Relaxed structures from a DFT study of Al(CH3CH(CH2)CH3)3Br adsorbed on Al-terminated Al3Ti(110)

They can include metastable forms and reference structures, such as a clean host or a free molecule. Learned potentials proposed many of the starting structures, and made any amorphous part.

A slab (Al89BrC12H27Ti24), relaxed in rev-vdW-DF2 with the first 64 atoms held:
153
Lattice="13.8447 0 0 -3.1364 13.4847 0 0 0 30" pbc="T T F"
Al 2.4 0.843 6
Al 9.322 0.843 6
Al 0.277 2.528 6
Al 7.2 2.528 6
Al 5.077 4.214 6
Al 11.999 4.214 6
Al 2.954 5.9 6
Al 9.877 5.9 6
Al 0.832 7.585 6
Al 7.754 7.585 6
Al -1.291 9.271 6
Al 5.631 9.271 6
Al 3.509 10.956 6
Al 10.431 10.956 6
Al 1.386 12.642 6
Al 8.309 12.642 6
Al 0 0 7.355
Ti 6.922 0 7.355
Al 4.8 1.686 7.355
Ti 11.722 1.686 7.355
Ti 2.677 3.371 7.355
Al 9.599 3.371 7.355
Al 0.554 5.057 7.355
Ti 7.477 5.057 7.355
Ti -1.568 6.742 7.355
Al 5.354 6.742 7.355
Ti 3.232 8.428 7.355
Al 10.154 8.428 7.355
Al 1.109 10.114 7.355
Ti 8.031 10.114 7.355
Ti -1.014 11.799 7.355
Al 5.909 11.799 7.355
Al 2.4 0.843 8.71
Al 9.322 0.843 8.71
Al 0.277 2.528 8.71
Al 7.2 2.528 8.71
Al 5.077 4.214 8.71
Al 11.999 4.214 8.71
Al 2.954 5.9 8.71
Al 9.877 5.9 8.71
Al 0.832 7.585 8.71
Al 7.754 7.585 8.71
Al -1.291 9.271 8.71
Al 5.631 9.271 8.71
Al 3.509 10.956 8.71
Al 10.431 10.956 8.71
Al 1.386 12.642 8.71
Al 8.309 12.642 8.71
Ti 0 0 10.066
Al 6.922 0 10.066
Ti 4.8 1.686 10.066
Al 11.722 1.686 10.066
Al 2.677 3.371 10.066
Ti 9.599 3.371 10.066
Ti 0.554 5.057 10.066
Al 7.477 5.057 10.066
Al -1.568 6.742 10.066
Ti 5.354 6.742 10.066
Al 3.232 8.428 10.066
Ti 10.154 8.428 10.066
Ti 1.109 10.114 10.066
Al 8.031 10.114 10.066
Al -1.014 11.799 10.066
Ti 5.909 11.799 10.066
Al 2.398 0.844 11.417
Al 9.322 0.841 11.418
Al 0.279 2.528 11.417
Al 7.2 2.53 11.418
Al 5.08 4.217 11.418
Al 12.002 4.21 11.416
Al 2.958 5.903 11.418
Al 9.885 5.896 11.38
Al 0.833 7.585 11.418
Al 7.762 7.585 11.42
Al -1.293 9.268 11.415
Al 5.631 9.275 11.398
Al 3.504 10.961 11.386
Al 10.427 10.955 11.408
Al 1.381 12.644 11.413
Al 8.308 12.64 11.418
Ti 6.913 0.004 12.773
Ti 11.723 1.678 12.783
Ti 2.682 3.377 12.784
Ti 7.494 5.06 12.769
Ti -1.563 6.737 12.776
Ti 3.234 8.441 12.771
Ti 8.023 10.111 12.756
Ti -1.024 11.794 12.782
Al 4.799 1.692 12.968
Al 9.599 3.352 12.961
Al 0.562 5.058 12.97
Al 5.382 6.767 13.011
Al 10.138 8.411 12.964
Al 1.096 10.111 12.966
Al 5.895 11.792 12.969
Al 10.703 13.479 12.98
Al 9.9 5.867 14.01
Al 3.475 10.968 14.022
Al 2.396 0.846 14.066
Al 9.319 0.839 14.071
Al 0.282 2.526 14.067
Al 7.201 2.534 14.07
Al 5.091 4.223 14.069
Al 12.012 4.202 14.063
Al 2.962 5.911 14.068
Al 0.841 7.588 14.07
Al -1.294 9.266 14.066
Al 5.62 9.293 14.092
Al 10.41 10.94 14.057
Al 8.298 12.625 14.068
Al 1.371 12.653 14.058
Al 7.777 7.601 14.183
H 6.315 10.107 16.092
H 3.848 10.782 16.111
H 5.204 8.653 16.263
Br 8.242 7.428 16.666
C 5.56 9.597 16.736
H 10.527 11.459 16.827
H 5.178 6.55 16.927
H 8.047 11.351 17.001
H 5.606 12.342 16.965
H 9.987 9.77 17.083
C 4.4 10.525 17.069
H 4.572 4.993 17.53
H 2.996 8.912 17.499
C 10.035 10.771 17.54
C 4.864 11.869 17.629
H 4.016 12.562 17.737
C 4.795 6.033 17.821
H 9.236 13.391 17.755
C 3.346 9.855 17.949
C 8.649 11.287 17.935
H 3.842 6.51 18.108
H 2.475 10.515 18.086
Al 6.782 8.891 18.213
H 10.689 10.706 18.426
C 8.76 12.713 18.484
H 6.75 5.656 18.606
H 5.329 11.743 18.619
H 7.769 13.124 18.731
H 3.755 9.622 18.944
C 7.963 10.322 18.928
C 5.798 6.079 18.979
H 9.367 12.725 19.404
C 6.069 7.517 19.463
H 8.724 9.893 19.607
H 7.294 10.903 19.596
H 5.169 4.144 19.796
H 5.13 7.919 19.898
C 5.313 5.185 20.126
H 6.776 7.474 20.314
H 4.351 5.551 20.52
H 6.034 5.183 20.958

A slab (Al89BrC12H27Ti24), relaxed in rev-vdW-DF2 with the first 64 atoms held:
153
Lattice="13.8447 0 0 -3.1364 13.4847 0 0 0 30" pbc="T T F"
Al 2.4 0.843 6
Al 9.322 0.843 6
Al 0.277 2.528 6
Al 7.2 2.528 6
Al 5.077 4.214 6
Al 11.999 4.214 6
Al 2.954 5.9 6
Al 9.877 5.9 6
Al 0.832 7.585 6
Al 7.754 7.585 6
Al -1.291 9.271 6
Al 5.631 9.271 6
Al 3.509 10.956 6
Al 10.431 10.956 6
Al 1.386 12.642 6
Al 8.309 12.642 6
Al 0 0 7.355
Ti 6.922 0 7.355
Al 4.8 1.686 7.355
Ti 11.722 1.686 7.355
Ti 2.677 3.371 7.355
Al 9.599 3.371 7.355
Al 0.554 5.057 7.355
Ti 7.477 5.057 7.355
Ti -1.568 6.742 7.355
Al 5.354 6.742 7.355
Ti 3.232 8.428 7.355
Al 10.154 8.428 7.355
Al 1.109 10.114 7.355
Ti 8.031 10.114 7.355
Ti -1.014 11.799 7.355
Al 5.909 11.799 7.355
Al 2.4 0.843 8.71
Al 9.322 0.843 8.71
Al 0.277 2.528 8.71
Al 7.2 2.528 8.71
Al 5.077 4.214 8.71
Al 11.999 4.214 8.71
Al 2.954 5.9 8.71
Al 9.877 5.9 8.71
Al 0.832 7.585 8.71
Al 7.754 7.585 8.71
Al -1.291 9.271 8.71
Al 5.631 9.271 8.71
Al 3.509 10.956 8.71
Al 10.431 10.956 8.71
Al 1.386 12.642 8.71
Al 8.309 12.642 8.71
Ti 0 0 10.066
Al 6.922 0 10.066
Ti 4.8 1.686 10.066
Al 11.722 1.686 10.066
Al 2.677 3.371 10.066
Ti 9.599 3.371 10.066
Ti 0.554 5.057 10.066
Al 7.477 5.057 10.066
Al -1.568 6.742 10.066
Ti 5.354 6.742 10.066
Al 3.232 8.428 10.066
Ti 10.154 8.428 10.066
Ti 1.109 10.114 10.066
Al 8.031 10.114 10.066
Al -1.014 11.799 10.066
Ti 5.909 11.799 10.066
Al 2.406 0.839 11.391
Al 9.326 0.845 11.411
Al 0.279 2.522 11.397
Al 7.202 2.531 11.416
Al 5.076 4.215 11.418
Al 11.992 4.215 11.419
Al 2.951 5.897 11.42
Al 9.868 5.904 11.381
Al 0.828 7.582 11.42
Al 7.752 7.59 11.416
Al -1.291 9.27 11.417
Al 5.63 9.272 11.417
Al 3.511 10.956 11.417
Al 10.432 10.959 11.417
Al 1.392 12.64 11.414
Al 8.309 12.644 11.415
Ti 6.934 0.007 12.783
Ti 11.731 1.69 12.752
Ti 2.676 3.359 12.774
Ti 7.472 5.064 12.776
Ti 12.259 6.739 12.771
Ti 3.228 8.425 12.784
Ti 8.032 10.123 12.782
Ti -1.004 11.797 12.775
Al 0.016 0.009 12.962
Al 4.814 1.689 12.966
Al 9.616 3.39 12.957
Al 0.528 5.035 13.012
Al 5.347 6.743 12.97
Al 10.155 8.447 12.961
Al 1.111 10.108 12.969
Al 5.916 11.809 12.981
Al 2.436 0.833 14.03
Al 9.854 5.931 14.012
Al 9.348 0.865 14.063
Al 0.298 2.51 14.089
Al 7.205 2.535 14.068
Al 5.07 4.213 14.07
Al 2.948 5.891 14.069
Al 0.819 7.578 14.071
Al 7.741 7.598 14.063
Al -1.291 9.266 14.068
Al 5.628 9.276 14.067
Al 3.515 10.957 14.067
Al 10.435 10.962 14.069
Al 1.404 12.633 14.059
Al 8.322 12.662 14.064
Al 11.977 4.194 14.183
H -0.353 1.587 15.941
H 2.076 0.998 16.193
H 0.594 3.096 16.395
H 9.71 1.702 16.645
C 0.268 2.086 16.727
Br 11.544 4.359 16.661
H 6.252 12.69 16.753
H -2.793 12.821 16.893
H 11.645 0.202 17.135
C 1.449 1.207 17.113
H 7.913 0.073 17.256
C 5.831 13.365 17.519
C 9.778 1.177 17.627
C -2.133 13.321 17.621
H 2.747 2.867 17.675
H -1.268 12.665 17.802
C 11.264 0.902 17.908
Al 12.569 2.412 18.024
H 0.552 4.899 17.994
C 2.399 1.906 18.085
H 3.28 1.278 18.29
H 8.09 2.296 18.455
H 5.85 12.822 18.479
H -2.689 13.415 18.57
C 9.153 2.103 18.673
H 9.668 3.075 18.719
H 11.332 0.337 18.862
H 1.896 2.112 19.042
C 0.636 5.167 19.059
H 0.841 6.247 19.116
H 12.371 5.349 19.377
H 1.512 4.638 19.472
H 9.213 1.643 19.674
C 12.901 3.296 19.773
C -0.631 4.803 19.84
H -0.118 2.744 20.271
H 12.01 3.089 20.398
C -0.512 5.287 21.29
H -0.333 6.373 21.342
H 0.328 4.782 21.796
H 12.418 5.064 21.858

A slab (Al89BrC12H27Ti24), relaxed in rev-vdW-DF2 with the first 64 atoms held:
153
Lattice="13.8447 0 0 -3.1364 13.4847 0 0 0 30" pbc="T T F"
Al 2.4 0.843 6
Al 9.322 0.843 6
Al 0.277 2.528 6
Al 7.2 2.528 6
Al 5.077 4.214 6
Al 11.999 4.214 6
Al 2.954 5.9 6
Al 9.877 5.9 6
Al 0.832 7.585 6
Al 7.754 7.585 6
Al -1.291 9.271 6
Al 5.631 9.271 6
Al 3.509 10.956 6
Al 10.431 10.956 6
Al 1.386 12.642 6
Al 8.309 12.642 6
Al 0 0 7.355
Ti 6.922 0 7.355
Al 4.8 1.686 7.355
Ti 11.722 1.686 7.355
Ti 2.677 3.371 7.355
Al 9.599 3.371 7.355
Al 0.554 5.057 7.355
Ti 7.477 5.057 7.355
Ti -1.568 6.742 7.355
Al 5.354 6.742 7.355
Ti 3.232 8.428 7.355
Al 10.154 8.428 7.355
Al 1.109 10.114 7.355
Ti 8.031 10.114 7.355
Ti -1.014 11.799 7.355
Al 5.909 11.799 7.355
Al 2.4 0.843 8.71
Al 9.322 0.843 8.71
Al 0.277 2.528 8.71
Al 7.2 2.528 8.71
Al 5.077 4.214 8.71
Al 11.999 4.214 8.71
Al 2.954 5.9 8.71
Al 9.877 5.9 8.71
Al 0.832 7.585 8.71
Al 7.754 7.585 8.71
Al -1.291 9.271 8.71
Al 5.631 9.271 8.71
Al 3.509 10.956 8.71
Al 10.431 10.956 8.71
Al 1.386 12.642 8.71
Al 8.309 12.642 8.71
Ti 0 0 10.066
Al 6.922 0 10.066
Ti 4.8 1.686 10.066
Al 11.722 1.686 10.066
Al 2.677 3.371 10.066
Ti 9.599 3.371 10.066
Ti 0.554 5.057 10.066
Al 7.477 5.057 10.066
Al -1.568 6.742 10.066
Ti 5.354 6.742 10.066
Al 3.232 8.428 10.066
Ti 10.154 8.428 10.066
Ti 1.109 10.114 10.066
Al 8.031 10.114 10.066
Al -1.014 11.799 10.066
Ti 5.909 11.799 10.066
Al 2.404 0.842 11.42
Al 9.326 0.843 11.385
Al 0.281 2.527 11.416
Al 7.204 2.536 11.414
Al 5.073 4.217 11.4
Al 12.003 4.21 11.392
Al 2.95 5.902 11.417
Al 9.873 5.898 11.437
Al 0.827 7.585 11.418
Al 7.749 7.588 11.386
Al -1.294 9.266 11.419
Al 5.627 9.273 11.411
Al 3.507 10.96 11.419
Al 10.431 10.952 11.417
Al 1.388 12.643 11.419
Al 8.309 12.639 11.417
Ti 7.461 5.074 12.743
Ti 6.937 0.016 12.783
Ti 11.728 1.682 12.773
Ti 2.679 3.371 12.781
Ti 12.267 6.722 12.782
Ti 3.223 8.434 12.779
Ti 8.028 10.109 12.779
Ti -1.014 11.794 12.783
Al 4.817 1.699 13.007
Al 9.6 3.391 12.953
Al 0.562 5.059 12.963
Al 5.337 6.752 12.951
Al 10.137 8.392 13.009
Al 1.105 10.114 12.973
Al 5.905 11.79 12.959
Al -3.131 13.48 12.967
Al 9.34 0.819 14.008
Al 5.075 4.24 14.037
Al 12.02 4.208 14.032
Al 7.718 7.581 14.017
Al 2.405 0.839 14.07
Al 0.284 2.521 14.068
Al 7.236 2.568 14.129
Al 2.948 5.906 14.07
Al 0.82 7.582 14.068
Al -1.297 9.255 14.069
Al 5.619 9.28 14.059
Al 10.433 10.948 14.065
Al 3.505 10.968 14.07
Al 1.391 12.645 14.068
Al 8.318 12.633 14.068
Al 9.827 5.858 14.227
H 6.608 0.926 16.106
H 8.653 2.531 16.109
H 7.072 3.442 16.121
H 5.345 7.237 16.483
C 7.717 2.719 16.674
Br 9.816 5.7 16.749
H 7.079 6.905 16.773
H 10.783 2.548 16.936
C 6.966 1.423 17.036
H 5.658 4.842 16.97
H 8.765 0.183 17.08
C 6.081 6.92 17.241
H 5.051 2.426 17.375
H 12.379 2.074 17.551
C 7.892 0.414 17.715
H 3.566 5.935 17.722
C 11.324 2.216 17.838
C 5.721 5.553 17.826
C 5.716 1.702 17.874
H 4.224 12.954 17.91
H 5.145 0.775 18.037
H 6.103 7.686 18.035
H 10.922 1.23 18.127
Al 8.339 4.014 18.134
C 4.323 5.6 18.451
H 11.572 4.19 18.624
H 8.273 0.799 18.673
H 4.021 4.61 18.825
C 6.801 5.073 18.817
H 5.977 2.113 18.863
C 11.19 3.218 18.988
H 4.307 6.3 19.302
C 9.727 3.416 19.426
H 7.154 5.933 19.416
H 6.336 4.388 19.556
H 9.363 2.467 19.872
H 13.13 2.695 19.866
C 12.073 2.787 20.164
H 9.704 4.144 20.261
H 11.746 1.808 20.554
H 12.014 3.511 20.991

A slab (Al89BrC12H27Ti24), relaxed in rev-vdW-DF2 with the first 64 atoms held:
153
Lattice="13.8447 0 0 -3.1364 13.4847 0 0 0 30" pbc="T T F"
Al 2.4 0.843 6
Al 9.322 0.843 6
Al 0.277 2.528 6
Al 7.2 2.528 6
Al 5.077 4.214 6
Al 11.999 4.214 6
Al 2.954 5.9 6
Al 9.877 5.9 6
Al 0.832 7.585 6
Al 7.754 7.585 6
Al -1.291 9.271 6
Al 5.631 9.271 6
Al 3.509 10.956 6
Al 10.431 10.956 6
Al 1.386 12.642 6
Al 8.309 12.642 6
Al 0 0 7.355
Ti 6.922 0 7.355
Al 4.8 1.686 7.355
Ti 11.722 1.686 7.355
Ti 2.677 3.371 7.355
Al 9.599 3.371 7.355
Al 0.554 5.057 7.355
Ti 7.477 5.057 7.355
Ti -1.568 6.742 7.355
Al 5.354 6.742 7.355
Ti 3.232 8.428 7.355
Al 10.154 8.428 7.355
Al 1.109 10.114 7.355
Ti 8.031 10.114 7.355
Ti -1.014 11.799 7.355
Al 5.909 11.799 7.355
Al 2.4 0.843 8.71
Al 9.322 0.843 8.71
Al 0.277 2.528 8.71
Al 7.2 2.528 8.71
Al 5.077 4.214 8.71
Al 11.999 4.214 8.71
Al 2.954 5.9 8.71
Al 9.877 5.9 8.71
Al 0.832 7.585 8.71
Al 7.754 7.585 8.71
Al -1.291 9.271 8.71
Al 5.631 9.271 8.71
Al 3.509 10.956 8.71
Al 10.431 10.956 8.71
Al 1.386 12.642 8.71
Al 8.309 12.642 8.71
Ti 0 0 10.066
Al 6.922 0 10.066
Ti 4.8 1.686 10.066
Al 11.722 1.686 10.066
Al 2.677 3.371 10.066
Ti 9.599 3.371 10.066
Ti 0.554 5.057 10.066
Al 7.477 5.057 10.066
Al -1.568 6.742 10.066
Ti 5.354 6.742 10.066
Al 3.232 8.428 10.066
Ti 10.154 8.428 10.066
Ti 1.109 10.114 10.066
Al 8.031 10.114 10.066
Al -1.014 11.799 10.066
Ti 5.909 11.799 10.066
Al 2.399 0.839 11.414
Al 9.318 0.844 11.418
Al 0.276 2.526 11.416
Al 7.198 2.53 11.417
Al 5.077 4.213 11.417
Al 11.999 4.215 11.418
Al 2.956 5.896 11.416
Al 9.879 5.903 11.414
Al 0.835 7.582 11.397
Al 7.756 7.589 11.416
Al -1.286 9.271 11.404
Al 5.632 9.272 11.417
Al 3.507 10.957 11.412
Al 10.431 10.96 11.427
Al 1.384 12.641 11.417
Al 8.305 12.65 11.375
Ti 6.916 0.001 12.781
Ti 11.718 1.69 12.776
Ti 2.673 3.362 12.785
Ti 7.48 5.065 12.783
Ti -1.56 6.746 12.776
Ti 3.236 8.424 12.772
Ti 8.027 10.128 12.761
Ti -1.011 11.789 12.767
Al 4.797 1.683 12.977
Al 9.598 3.378 12.97
Al 0.553 5.047 12.965
Al 5.357 6.745 12.969
Al 10.169 8.456 13.001
Al 1.116 10.109 12.96
Al 5.892 11.795 12.963
Al 10.696 13.461 12.976
Al 0.839 7.566 14.033
Al 8.273 12.663 14.007
Al 2.393 0.824 14.066
Al 9.308 0.855 14.064
Al 0.274 2.525 14.066
Al 7.196 2.536 14.067
Al 5.078 4.215 14.067
Al 11.999 4.222 14.072
Al 2.959 5.893 14.064
Al 9.882 5.909 14.064
Al 7.756 7.603 14.066
Al -1.249 9.28 14.08
Al 5.635 9.274 14.069
Al 3.507 10.957 14.064
Al 1.378 12.634 14.066
Al 10.444 10.959 14.192
H 1.866 8.999 16.233
H -1.145 9.033 16.448
H -0.404 10.663 16.484
Br 9.833 11.195 16.594
H 10.643 7.994 16.738
H -1.564 13.192 16.749
H 9.461 6.7 17.063
C -0.724 9.818 17.123
H 1.993 10.566 17.065
H 0.255 7.18 17.19
C 1.825 9.487 17.223
H 2.076 1.343 17.269
C 10.207 7.365 17.532
C 1.517 0.442 17.574
H 0.457 0.721 17.689
H 2.664 9.096 17.821
H 0.539 12.229 17.843
H 11.013 6.726 17.933
C 0.477 9.227 17.9
C 0.288 7.728 18.15
H 8.806 8.852 18.167
Al -2.189 10.466 18.338
H 4.165 0.367 18.383
C 9.568 8.205 18.642
H 1.115 7.312 18.746
H -0.654 7.52 18.679
C 0.431 12.966 18.655
H 0.529 9.721 18.893
C -1.041 13.332 18.862
H 8.072 6.678 19.134
C 10.593 9.112 19.349
C -1.872 12.142 19.375
H 2.067 0.65 19.626
C 8.84 7.291 19.634
H -2.884 12.502 19.646
H 0.869 12.529 19.565
H 11.324 8.462 19.877
H 9.553 6.605 20.121
H 10.075 9.661 20.159
H -1.439 11.802 20.339
H 8.348 7.876 20.424
